Relaxed structures from a DFT study of Pd on Ga's site in GaN (P63mc)

They can include metastable forms and reference structures, such as a clean host or a free molecule. Learned potentials proposed many of the starting structures, and made any amorphous part.

A periodic cell (Ga77N78Pd, net moment 3 μB), relaxed in HSE06:
156
Lattice="11.1438 -2.7574 5.1846 -1.592 -8.2721 10.3692 6.3679 -5.5148 -10.3692" pbc="T T T"
N 7.961 -6.437 -8.413
Ga 6.367 -7.35 -7.776
N 9.546 -7.355 -5.823
N 12.715 -7.354 -5.825
N 6.366 -7.35 -5.823
N 4.767 -4.601 -5.806
Ga 6.373 -9.189 -5.192
Ga 4.773 -6.438 -5.178
Ga 7.958 -6.437 -5.179
Ga 11.132 -6.434 -5.185
N 6.376 -9.187 -3.242
N 9.553 -9.191 -3.231
N 12.735 -9.191 -3.232
N 15.916 -9.194 -3.23
N 4.775 -6.438 -3.226
N 7.96 -6.435 -3.227
N 11.14 -6.434 -3.231
N 3.183 -3.678 -3.227
N 6.367 -3.678 -3.232
Ga 4.777 -10.096 -2.618
Ga 7.961 -10.11 -2.595
Ga 11.144 -10.111 -2.594
Ga 14.324 -10.113 -2.593
Ga 6.37 -7.353 -2.59
Ga 9.551 -7.353 -2.591
Ga 12.73 -7.354 -2.592
Ga 15.901 -7.363 -2.574
Ga 4.777 -4.597 -2.593
Ga 7.959 -4.595 -2.595
N 6.484 -12.933 -0.686
N 4.777 -9.979 -0.685
N 7.965 -10.109 -0.639
N 11.147 -10.109 -0.639
N 14.327 -10.109 -0.64
N 9.554 -7.352 -0.637
N 12.735 -7.352 -0.638
N 3.174 -7.336 -0.638
N 6.379 -7.338 -0.638
N 4.781 -4.599 -0.639
N 7.962 -4.591 -0.642
N 11.145 -4.597 -0.643
N 3.195 -1.854 -0.638
Pd 4.776 -11.95 -0.002
Ga 7.987 -11.944 0.005
Ga 11.155 -11.947 0
Ga 14.327 -11.947 -0.007
Ga 6.387 -9.173 0.006
Ga 9.556 -9.189 0
Ga 12.736 -9.19 0
Ga 4.778 -6.435 -0.002
Ga 7.966 -6.425 0
Ga 11.144 -6.433 0
Ga 14.324 -6.434 0.006
Ga 3.189 -3.686 -0.001
Ga 6.37 -3.676 -0.002
Ga 1.601 -0.944 0.004
N 14.321 -11.944 1.943
N 9.552 -3.685 1.942
N 9.549 -14.706 1.952
N 7.964 -11.949 1.957
N 11.145 -11.947 1.955
N 3.182 -9.188 1.956
N 6.369 -9.189 1.957
N 9.55 -9.192 1.954
N 12.734 -9.19 1.954
N 1.589 -6.432 1.954
N 4.776 -6.435 1.953
N 7.961 -6.434 1.954
N 11.143 -6.435 1.954
N 3.185 -3.679 1.953
N 6.369 -3.677 1.953
N 4.775 -11.949 2.09
Ga 6.384 -12.877 2.61
Ga 9.556 -12.869 2.593
Ga 12.737 -12.868 2.589
Ga 4.775 -10.091 2.61
Ga 7.959 -10.111 2.595
Ga 11.143 -10.109 2.592
Ga 14.325 -10.109 2.593
Ga 6.369 -7.35 2.593
Ga 9.551 -7.353 2.592
Ga 12.734 -7.352 2.593
Ga 3.183 -7.349 2.591
Ga 1.592 -4.593 2.589
Ga 4.777 -4.597 2.591
Ga 7.96 -4.596 2.591
Ga 11.143 -4.595 2.589
Ga 3.185 -1.842 2.592
Ga 6.365 -1.838 2.59
N 14.211 -15.69 4.498
N 9.551 -12.867 4.547
N 12.733 -12.866 4.546
N 1.594 -10.112 4.546
N 7.958 -10.11 4.549
N 11.141 -10.109 4.547
N 3.184 -7.353 4.544
N 6.365 -7.357 4.547
N 9.551 -7.355 4.546
N 12.733 -7.349 4.547
N 1.594 -4.594 4.541
N 4.774 -4.597 4.545
N 7.949 -4.611 4.545
N 11.143 -4.597 4.545
N 6.375 -12.872 4.563
N 4.774 -10.102 4.564
Ga 12.708 -14.701 5.189
Ga 4.774 -11.95 5.179
Ga 7.962 -11.947 5.19
Ga 11.141 -11.947 5.184
Ga 14.311 -11.929 5.189
Ga 3.18 -9.188 5.19
Ga 6.368 -9.191 5.191
Ga 9.55 -9.192 5.185
Ga 12.729 -9.184 5.185
Ga 1.595 -6.431 5.176
Ga 4.775 -6.435 5.183
Ga 7.955 -6.443 5.184
Ga 11.141 -6.435 5.184
Ga 3.184 -3.678 5.184
Ga 6.365 -3.678 5.182
Ga 9.541 -3.7 5.188
N 12.73 -14.707 7.14
N 7.961 -11.947 7.142
N 11.145 -11.949 7.138
N 3.181 -9.19 7.143
N 6.368 -9.192 7.143
N 9.552 -9.191 7.139
N 1.6 -6.429 7.127
N 4.777 -6.433 7.136
N 7.96 -6.436 7.138
N 11.143 -6.432 7.138
Ga 9.552 -12.869 7.775
Ga 12.737 -12.869 7.778
Ga 1.591 -10.113 7.779
Ga 4.774 -10.112 7.774
Ga 7.961 -10.109 7.778
Ga 11.143 -10.11 7.776
Ga 0.013 -7.36 7.75
Ga 3.186 -7.351 7.777
Ga 6.367 -7.353 7.775
Ga 9.552 -7.353 7.776
N 4.777 -10.112 9.728
N 7.962 -10.108 9.732
N 11.145 -10.11 9.731
N 3.205 -7.353 9.731
N 6.373 -7.352 9.726
N 9.555 -7.352 9.731
Ga 7.962 -11.95 10.361
Ga 11.144 -11.953 10.362
Ga 3.186 -9.192 10.367
Ga 6.365 -9.189 10.36
Ga 9.554 -9.19 10.366
N 11.144 -11.958 12.312
N 6.359 -9.187 12.311
N 9.552 -9.191 12.327
Ga 7.947 -10.116 12.934

A periodic cell (Ga77N78Pd, charge -2, net moment 1 μB), relaxed in HSE06:
156
Lattice="11.1438 -2.7574 5.1846 -1.592 -8.2721 10.3692 6.3679 -5.5148 -10.3692" pbc="T T T"
N 7.965 -6.443 -8.412
Ga 6.368 -7.34 -7.783
N 9.536 -7.357 -5.824
N 6.363 -7.349 -5.826
N 12.684 -7.347 -5.819
N 4.755 -4.61 -5.794
Ga 6.378 -9.185 -5.192
Ga 4.772 -6.439 -5.174
Ga 7.954 -6.435 -5.18
Ga 11.123 -6.434 -5.186
N 6.39 -9.184 -3.257
N 9.56 -9.188 -3.232
N 12.737 -9.191 -3.233
N 15.913 -9.2 -3.227
N 4.778 -6.446 -3.219
N 7.961 -6.435 -3.225
N 11.137 -6.433 -3.229
N 3.184 -3.678 -3.222
N 6.366 -3.679 -3.24
Ga 4.784 -10.089 -2.585
Ga 7.961 -10.112 -2.594
Ga 11.149 -10.11 -2.594
Ga 14.33 -10.111 -2.598
Ga 6.372 -7.364 -2.573
Ga 9.55 -7.352 -2.588
Ga 12.735 -7.351 -2.596
Ga 15.921 -7.352 -2.591
Ga 4.78 -4.601 -2.593
Ga 7.957 -4.593 -2.6
N 4.788 -9.819 -0.732
N 7.981 -10.103 -0.643
N 11.156 -10.105 -0.638
N 14.328 -10.111 -0.642
N 12.736 -7.351 -0.637
N 3.155 -7.315 -0.628
N 6.409 -7.313 -0.628
N 9.563 -7.347 -0.634
N 4.791 -4.608 -0.638
N 7.972 -4.579 -0.647
N 11.15 -4.597 -0.649
N 3.207 -1.885 -0.629
Ga 7.964 -11.955 -0.005
Pd 4.753 -11.936 0.033
Ga 11.169 -11.946 0.004
Ga 14.335 -11.948 -0.006
Ga 3.195 -9.196 -0.004
Ga 6.374 -9.189 -0.002
Ga 9.557 -9.191 -0.001
Ga 12.743 -9.188 0.003
Ga 4.783 -6.453 -0.009
Ga 7.976 -6.413 0.004
Ga 11.15 -6.431 0.002
Ga 14.328 -6.434 0.009
Ga 3.198 -3.695 -0.001
Ga 6.373 -3.676 -0.001
Ga 1.598 -0.912 -0.006
N 14.318 -11.943 1.93
N 9.558 -3.691 1.928
N 9.552 -14.706 1.951
N 7.97 -11.95 1.96
N 11.15 -11.944 1.958
N 3.181 -9.182 1.959
N 6.374 -9.184 1.962
N 9.554 -9.191 1.956
N 12.738 -9.19 1.956
N 1.587 -6.429 1.958
N 4.78 -6.435 1.954
N 7.967 -6.429 1.959
N 11.146 -6.437 1.955
N 3.192 -3.684 1.956
N 6.375 -3.675 1.956
N 4.772 -11.95 2.168
Ga 6.363 -12.866 2.588
Ga 9.554 -12.867 2.588
Ga 12.745 -12.871 2.591
Ga 4.776 -10.116 2.591
Ga 7.954 -10.116 2.588
Ga 11.146 -10.11 2.593
Ga 14.328 -10.121 2.611
Ga 3.186 -7.354 2.586
Ga 6.373 -7.355 2.59
Ga 9.553 -7.353 2.593
Ga 12.738 -7.353 2.598
Ga 1.595 -4.59 2.587
Ga 4.785 -4.598 2.592
Ga 7.972 -4.589 2.607
Ga 11.146 -4.589 2.59
Ga 3.184 -1.838 2.587
Ga 6.374 -1.831 2.602
N 14.081 -15.77 4.455
N 9.55 -12.865 4.548
N 12.728 -12.862 4.542
N 1.597 -10.112 4.544
N 7.957 -10.111 4.55
N 11.137 -10.109 4.548
N 6.361 -7.365 4.548
N 9.552 -7.361 4.548
N 3.185 -7.35 4.541
N 1.598 -4.591 4.534
N 4.776 -4.599 4.547
N 11.143 -4.605 4.54
N 6.384 -12.878 4.571
N 4.77 -10.093 4.574
N 12.729 -7.347 4.551
N 7.939 -4.643 4.553
Ga 12.738 -14.711 5.181
Ga 4.772 -11.952 5.153
Ga 7.96 -11.95 5.186
Ga 11.148 -11.952 5.179
Ga 3.181 -9.186 5.192
Ga 6.361 -9.197 5.189
Ga 9.548 -9.195 5.182
Ga 12.725 -9.18 5.187
Ga 7.951 -6.451 5.185
Ga 1.597 -6.428 5.176
Ga 4.776 -6.435 5.183
Ga 11.141 -6.425 5.182
Ga 3.188 -3.677 5.182
Ga 6.378 -3.67 5.174
Ga 9.548 -3.675 5.18
N 12.723 -14.708 7.145
N 7.964 -11.944 7.142
N 11.146 -11.948 7.137
N 3.177 -9.186 7.147
N 6.369 -9.193 7.144
N 9.553 -9.191 7.137
N 1.609 -6.422 7.112
N 4.779 -6.434 7.136
N 7.961 -6.442 7.141
N 11.144 -6.431 7.138
Ga 9.555 -12.868 7.771
Ga 12.747 -12.873 7.77
Ga 1.584 -10.107 7.795
Ga 4.769 -10.114 7.771
Ga 7.962 -10.108 7.78
Ga 11.145 -10.111 7.777
Ga 0.021 -7.361 7.786
Ga 6.367 -7.354 7.775
Ga 9.556 -7.353 7.776
Ga 3.179 -7.346 7.792
N 0.248 -7.49 9.638
N 4.78 -10.114 9.724
N 7.969 -10.103 9.728
N 11.146 -10.109 9.727
N 6.386 -7.351 9.721
N 9.562 -7.352 9.727
N 3.242 -7.346 9.738
Ga 11.149 -11.952 10.362
Ga 7.969 -11.944 10.361
Ga 3.179 -9.187 10.36
Ga 6.366 -9.189 10.36
Ga 9.558 -9.188 10.385
N 11.144 -11.965 12.298
N 6.357 -9.181 12.297
N 9.556 -9.19 12.33
Ga 7.946 -10.118 12.969

A periodic cell (Ga77N78Pd, charge -1, net moment 2 μB), relaxed in HSE06:
156
Lattice="11.1438 -2.7574 5.1846 -1.592 -8.2721 10.3692 6.3679 -5.5148 -10.3692" pbc="T T T"
N 7.965 -6.449 -8.41
Ga 6.367 -7.35 -7.778
N 9.548 -7.358 -5.822
N 12.716 -7.354 -5.823
N 6.367 -7.349 -5.825
N 4.763 -4.607 -5.803
Ga 6.375 -9.186 -5.193
Ga 4.773 -6.439 -5.177
Ga 7.96 -6.438 -5.18
Ga 11.137 -6.436 -5.186
N 6.388 -9.18 -3.255
N 9.555 -9.192 -3.23
N 12.735 -9.193 -3.233
N 15.915 -9.204 -3.227
N 4.776 -6.441 -3.224
N 7.964 -6.433 -3.228
N 11.143 -6.435 -3.231
N 3.183 -3.68 -3.227
N 6.368 -3.678 -3.236
Ga 4.777 -10.07 -2.6
Ga 7.957 -10.111 -2.594
Ga 11.145 -10.112 -2.594
Ga 14.327 -10.114 -2.596
Ga 6.373 -7.354 -2.583
Ga 9.552 -7.354 -2.591
Ga 12.738 -7.353 -2.596
Ga 15.919 -7.364 -2.585
Ga 4.778 -4.599 -2.594
Ga 7.961 -4.593 -2.597
N 6.498 -12.975 -0.682
N 4.776 -9.817 -0.73
N 7.962 -10.109 -0.639
N 11.147 -10.109 -0.639
N 14.325 -10.109 -0.643
N 9.559 -7.351 -0.637
N 12.736 -7.353 -0.64
N 3.154 -7.3 -0.636
N 6.402 -7.302 -0.635
N 4.786 -4.597 -0.639
N 7.972 -4.577 -0.644
N 11.148 -4.597 -0.645
N 3.201 -1.87 -0.636
Ga 7.961 -11.957 -0.002
Pd 4.78 -11.9 -0.023
Ga 11.152 -11.949 0.001
Ga 14.326 -11.946 -0.01
Ga 3.18 -9.153 -0.006
Ga 6.375 -9.155 -0.006
Ga 9.55 -9.193 -0.002
Ga 12.737 -9.19 0
Ga 4.78 -6.437 -0.009
Ga 7.977 -6.41 0.002
Ga 11.148 -6.433 0
Ga 14.327 -6.436 0.004
Ga 3.192 -3.69 -0.002
Ga 6.373 -3.675 -0.002
Ga 1.598 -0.942 0.004
N 14.311 -11.937 1.929
N 9.556 -3.684 1.94
N 9.552 -14.709 1.953
N 7.962 -11.953 1.957
N 11.144 -11.948 1.955
N 3.182 -9.185 1.955
N 6.371 -9.187 1.956
N 9.55 -9.194 1.954
N 12.732 -9.188 1.952
N 1.586 -6.432 1.957
N 4.777 -6.435 1.952
N 7.965 -6.431 1.957
N 11.143 -6.436 1.953
N 3.188 -3.684 1.954
N 6.372 -3.677 1.954
N 4.776 -11.963 2.106
Ga 6.369 -12.879 2.599
Ga 9.552 -12.869 2.59
Ga 12.741 -12.868 2.59
Ga 4.775 -10.113 2.592
Ga 7.953 -10.116 2.587
Ga 11.143 -10.111 2.591
Ga 14.323 -10.111 2.601
Ga 3.184 -7.352 2.589
Ga 6.37 -7.354 2.59
Ga 9.552 -7.355 2.592
Ga 12.734 -7.352 2.595
Ga 1.593 -4.595 2.59
Ga 4.781 -4.599 2.591
Ga 7.967 -4.594 2.598
Ga 11.144 -4.595 2.592
Ga 3.186 -1.844 2.592
Ga 6.371 -1.836 2.594
N 14.202 -15.726 4.502
N 9.553 -12.869 4.547
N 12.737 -12.865 4.545
N 1.595 -10.113 4.544
N 7.956 -10.114 4.546
N 11.137 -10.11 4.546
N 3.183 -7.352 4.544
N 6.362 -7.362 4.546
N 9.549 -7.361 4.547
N 12.727 -7.342 4.548
N 1.596 -4.595 4.54
N 4.776 -4.599 4.546
N 7.945 -4.627 4.549
N 11.141 -4.608 4.544
N 6.38 -12.877 4.566
N 4.772 -10.103 4.561
Ga 12.737 -14.712 5.181
Ga 4.775 -11.954 5.168
Ga 7.962 -11.951 5.187
Ga 11.147 -11.952 5.181
Ga 3.182 -9.19 5.188
Ga 6.363 -9.197 5.186
Ga 9.546 -9.197 5.182
Ga 12.719 -9.173 5.187
Ga 1.593 -6.432 5.181
Ga 4.775 -6.437 5.182
Ga 7.952 -6.448 5.184
Ga 11.137 -6.433 5.184
Ga 3.186 -3.679 5.185
Ga 6.372 -3.678 5.179
Ga 9.547 -3.694 5.187
N 12.734 -14.71 7.14
N 7.965 -11.946 7.142
N 11.146 -11.95 7.137
N 3.18 -9.191 7.143
N 6.368 -9.195 7.141
N 9.552 -9.193 7.137
N 1.598 -6.43 7.128
N 4.776 -6.435 7.136
N 7.958 -6.441 7.139
N 11.142 -6.436 7.139
Ga 9.555 -12.869 7.773
Ga 12.744 -12.872 7.771
Ga 1.589 -10.113 7.784
Ga 4.773 -10.114 7.773
Ga 7.962 -10.109 7.779
Ga 11.143 -10.112 7.778
Ga 0.008 -7.362 7.779
Ga 3.181 -7.351 7.781
Ga 6.365 -7.356 7.774
Ga 9.552 -7.355 7.777
N 4.78 -10.11 9.727
N 7.967 -10.103 9.732
N 11.144 -10.11 9.731
N 3.207 -7.352 9.733
N 6.371 -7.353 9.723
N 9.556 -7.351 9.729
Ga 11.147 -11.952 10.364
Ga 7.969 -11.942 10.364
Ga 3.182 -9.193 10.364
Ga 6.368 -9.189 10.365
Ga 9.556 -9.185 10.381
N 11.143 -11.96 12.309
N 6.363 -9.187 12.312
N 9.554 -9.181 12.335
Ga 7.955 -10.116 12.962

A periodic cell (Ga77N78Pd, charge +1, net moment 2 μB), relaxed in HSE06:
156
Lattice="11.1438 -2.7574 5.1846 -1.592 -8.2721 10.3692 6.3679 -5.5148 -10.3692" pbc="T T T"
N 7.961 -6.447 -8.416
Ga 6.367 -7.362 -7.771
N 6.367 -7.353 -5.823
N 9.545 -7.354 -5.825
N 12.715 -7.356 -5.825
N 4.78 -4.594 -5.843
Ga 6.373 -9.191 -5.187
Ga 4.776 -6.437 -5.188
Ga 7.956 -6.435 -5.189
Ga 11.129 -6.433 -5.183
N 6.375 -9.187 -3.23
N 9.553 -9.19 -3.231
N 12.735 -9.191 -3.231
N 15.916 -9.204 -3.229
N 4.776 -6.433 -3.236
N 7.96 -6.429 -3.238
N 11.139 -6.432 -3.231
N 3.187 -3.681 -3.237
N 6.368 -3.678 -3.24
Ga 4.778 -10.088 -2.619
Ga 7.967 -10.108 -2.594
Ga 11.144 -10.111 -2.593
Ga 14.317 -10.121 -2.589
Ga 9.549 -7.351 -2.594
Ga 12.721 -7.357 -2.589
Ga 15.875 -7.378 -2.603
Ga 6.371 -7.344 -2.597
Ga 4.778 -4.596 -2.595
Ga 7.96 -4.593 -2.595
N 6.48 -12.93 -0.644
N 7.969 -10.107 -0.638
N 11.148 -10.11 -0.639
N 14.328 -10.11 -0.638
N 4.778 -9.985 -0.644
N 12.736 -7.353 -0.639
N 3.177 -7.334 -0.641
N 6.378 -7.336 -0.643
N 9.554 -7.35 -0.64
N 4.783 -4.598 -0.642
N 7.963 -4.59 -0.641
N 11.144 -4.595 -0.639
N 3.198 -1.854 -0.644
Pd 4.774 -11.952 -0.041
Ga 8.014 -11.931 0.011
Ga 11.159 -11.946 -0.001
Ga 14.328 -11.947 -0.003
Ga 6.411 -9.156 0.011
Ga 9.565 -9.184 -0.001
Ga 12.736 -9.19 0
Ga 4.779 -6.431 -0.001
Ga 7.97 -6.423 -0.001
Ga 11.145 -6.433 -0.001
Ga 14.326 -6.434 -0.004
Ga 3.191 -3.69 -0.001
Ga 6.37 -3.677 -0.001
Ga 9.553 -3.678 -0.004
Ga 1.604 -0.973 0.01
N 4.773 -11.951 1.931
N 9.549 -14.706 1.952
N 7.971 -11.945 1.954
N 11.147 -11.947 1.954
N 14.324 -11.944 1.956
N 3.174 -9.184 1.955
N 6.377 -9.186 1.954
N 9.553 -9.19 1.953
N 12.734 -9.19 1.953
N 1.587 -6.433 1.956
N 4.776 -6.436 1.953
N 7.962 -6.434 1.952
N 11.144 -6.434 1.953
N 3.185 -3.682 1.952
N 6.368 -3.678 1.953
N 9.552 -3.682 1.955
Ga 6.41 -12.893 2.58
Ga 9.564 -12.871 2.595
Ga 12.734 -12.865 2.592
Ga 4.775 -10.063 2.581
Ga 7.968 -10.106 2.599
Ga 11.145 -10.108 2.593
Ga 14.325 -10.101 2.589
Ga 9.553 -7.353 2.593
Ga 12.736 -7.353 2.589
Ga 3.18 -7.34 2.595
Ga 6.371 -7.343 2.595
Ga 1.592 -4.595 2.593
Ga 4.777 -4.597 2.592
Ga 7.956 -4.6 2.591
Ga 11.144 -4.601 2.591
Ga 3.191 -1.849 2.594
Ga 6.361 -1.842 2.59
N 14.216 -15.687 4.544
N 6.362 -12.864 4.525
N 9.548 -12.868 4.547
N 12.729 -12.863 4.548
N 1.592 -10.111 4.547
N 4.775 -10.118 4.526
N 7.959 -10.11 4.547
N 11.141 -10.108 4.547
N 3.185 -7.354 4.546
N 6.363 -7.359 4.546
N 9.55 -7.356 4.547
N 12.735 -7.349 4.544
N 1.594 -4.596 4.547
N 4.774 -4.598 4.545
N 7.947 -4.612 4.545
N 11.143 -4.601 4.548
Ga 12.681 -14.688 5.198
Ga 4.774 -11.95 5.181
Ga 7.958 -11.946 5.182
Ga 11.132 -11.94 5.188
Ga 14.288 -11.913 5.196
Ga 3.182 -9.191 5.18
Ga 6.368 -9.195 5.183
Ga 9.551 -9.191 5.189
Ga 12.727 -9.181 5.186
Ga 1.596 -6.432 5.181
Ga 4.776 -6.434 5.185
Ga 7.954 -6.449 5.188
Ga 11.142 -6.445 5.186
Ga 3.185 -3.678 5.185
Ga 6.361 -3.68 5.185
Ga 9.539 -3.73 5.198
N 12.722 -14.702 7.141
N 7.957 -11.948 7.135
N 11.14 -11.946 7.141
N 3.187 -9.194 7.133
N 6.366 -9.195 7.136
N 9.55 -9.192 7.143
N 1.6 -6.432 7.139
N 4.779 -6.434 7.137
N 7.96 -6.44 7.141
N 11.142 -6.437 7.141
Ga 0.021 -7.364 7.749
Ga 9.548 -12.867 7.776
Ga 12.727 -12.863 7.784
Ga 1.599 -10.118 7.771
Ga 4.777 -10.113 7.775
Ga 7.959 -10.111 7.778
Ga 11.14 -10.108 7.782
Ga 3.194 -7.356 7.773
Ga 6.367 -7.357 7.775
Ga 9.551 -7.357 7.782
N 4.779 -10.112 9.729
N 7.963 -10.108 9.739
N 11.143 -10.109 9.742
N 3.205 -7.357 9.727
N 6.375 -7.355 9.73
N 9.555 -7.354 9.742
Ga 11.143 -11.952 10.366
Ga 3.19 -9.195 10.367
Ga 6.366 -9.191 10.364
Ga 9.552 -9.191 10.373
N 11.146 -11.956 12.324
N 6.362 -9.189 12.324
N 9.553 -9.192 12.361
Ga 7.941 -10.121 12.936

A periodic cell (Ga77N78Pd, net moment 3 μB), relaxed in HSE06:
156
Lattice="11.1438 -2.7574 5.1846 -1.592 -8.2721 10.3692 6.3679 -5.5148 -10.3692" pbc="T T T"
N 7.962 -6.436 -8.414
Ga 6.367 -7.349 -7.777
N 9.547 -7.354 -5.824
N 12.716 -7.352 -5.826
N 6.367 -7.348 -5.824
N 4.767 -4.6 -5.807
Ga 6.373 -9.187 -5.193
Ga 4.774 -6.437 -5.179
Ga 7.959 -6.436 -5.18
Ga 11.133 -6.432 -5.186
N 6.377 -9.186 -3.243
N 9.554 -9.189 -3.232
N 12.735 -9.19 -3.233
N 15.917 -9.193 -3.231
N 4.776 -6.437 -3.227
N 7.961 -6.433 -3.228
N 11.141 -6.432 -3.232
N 3.183 -3.677 -3.228
N 6.367 -3.676 -3.233
Ga 4.778 -10.095 -2.619
Ga 7.962 -10.109 -2.596
Ga 11.145 -10.109 -2.595
Ga 14.325 -10.111 -2.594
Ga 6.37 -7.352 -2.591
Ga 9.552 -7.352 -2.592
Ga 12.731 -7.352 -2.593
Ga 15.902 -7.361 -2.575
Ga 4.777 -4.596 -2.594
Ga 7.96 -4.593 -2.596
N 6.485 -12.932 -0.687
N 4.777 -9.977 -0.686
N 7.965 -10.107 -0.64
N 11.147 -10.107 -0.64
N 14.327 -10.108 -0.641
N 9.555 -7.35 -0.638
N 12.735 -7.351 -0.639
N 3.175 -7.334 -0.639
N 6.38 -7.337 -0.639
N 4.782 -4.597 -0.64
N 7.963 -4.59 -0.643
N 11.146 -4.596 -0.644
N 3.195 -1.853 -0.639
Pd 4.777 -11.949 -0.003
Ga 7.988 -11.942 0.004
Ga 11.155 -11.945 -0.001
Ga 14.328 -11.945 -0.008
Ga 6.387 -9.171 0.005
Ga 9.557 -9.188 -0.001
Ga 12.737 -9.188 -0.001
Ga 4.779 -6.433 -0.003
Ga 7.967 -6.424 -0.001
Ga 11.145 -6.432 -0.001
Ga 14.324 -6.432 0.005
Ga 3.19 -3.684 -0.002
Ga 6.37 -3.675 -0.003
Ga 1.602 -0.943 0.003
N 14.322 -11.943 1.942
N 9.552 -3.683 1.941
N 9.55 -14.704 1.951
N 7.964 -11.948 1.956
N 11.146 -11.946 1.954
N 3.183 -9.187 1.955
N 6.37 -9.188 1.956
N 9.551 -9.19 1.953
N 12.734 -9.188 1.953
N 1.59 -6.431 1.953
N 4.777 -6.433 1.952
N 7.961 -6.433 1.953
N 11.143 -6.433 1.953
N 3.186 -3.678 1.952
N 6.369 -3.675 1.952
N 4.775 -11.948 2.089
Ga 6.385 -12.876 2.609
Ga 9.556 -12.867 2.592
Ga 12.737 -12.866 2.588
Ga 4.776 -10.09 2.609
Ga 7.96 -10.109 2.594
Ga 11.144 -10.108 2.591
Ga 14.325 -10.108 2.592
Ga 9.552 -7.352 2.591
Ga 12.735 -7.351 2.592
Ga 3.184 -7.348 2.59
Ga 6.37 -7.349 2.592
Ga 1.593 -4.592 2.588
Ga 4.778 -4.595 2.59
Ga 7.961 -4.595 2.59
Ga 11.144 -4.594 2.588
Ga 3.186 -1.84 2.591
Ga 6.366 -1.836 2.589
N 14.212 -15.688 4.497
N 9.552 -12.866 4.547
N 12.734 -12.864 4.545
N 1.595 -10.11 4.545
N 7.959 -10.109 4.548
N 11.142 -10.107 4.546
N 3.185 -7.351 4.543
N 6.366 -7.355 4.546
N 9.551 -7.353 4.545
N 12.734 -7.348 4.546
N 1.595 -4.592 4.54
N 4.775 -4.596 4.544
N 7.949 -4.61 4.544
N 11.143 -4.595 4.544
N 6.376 -12.871 4.562
N 4.775 -10.101 4.563
Ga 12.708 -14.7 5.188
Ga 4.775 -11.948 5.178
Ga 7.963 -11.946 5.19
Ga 11.142 -11.945 5.183
Ga 14.312 -11.927 5.188
Ga 3.181 -9.186 5.189
Ga 6.369 -9.19 5.19
Ga 9.551 -9.19 5.184
Ga 12.729 -9.182 5.184
Ga 1.596 -6.429 5.175
Ga 4.776 -6.433 5.182
Ga 7.956 -6.441 5.183
Ga 11.142 -6.433 5.183
Ga 3.185 -3.676 5.183
Ga 6.366 -3.676 5.181
Ga 9.542 -3.698 5.187
N 12.731 -14.705 7.139
N 7.962 -11.945 7.142
N 11.145 -11.947 7.138
N 3.182 -9.188 7.142
N 6.369 -9.19 7.142
N 9.553 -9.189 7.138
N 1.601 -6.428 7.126
N 4.778 -6.432 7.135
N 7.96 -6.435 7.137
N 11.143 -6.43 7.137
Ga 0.013 -7.358 7.749
Ga 9.553 -12.867 7.774
Ga 12.738 -12.867 7.777
Ga 1.592 -10.111 7.777
Ga 4.775 -10.111 7.773
Ga 7.961 -10.108 7.777
Ga 11.144 -10.109 7.775
Ga 6.368 -7.351 7.774
Ga 9.553 -7.351 7.775
Ga 3.187 -7.35 7.776
N 4.777 -10.111 9.727
N 7.963 -10.107 9.731
N 11.146 -10.109 9.73
N 3.206 -7.352 9.73
N 6.373 -7.35 9.725
N 9.555 -7.35 9.73
Ga 11.145 -11.951 10.361
Ga 7.963 -11.949 10.36
Ga 3.187 -9.191 10.366
Ga 6.366 -9.188 10.359
Ga 9.554 -9.189 10.365
N 11.144 -11.956 12.311
N 6.36 -9.185 12.31
N 9.553 -9.19 12.326
Ga 7.948 -10.115 12.933
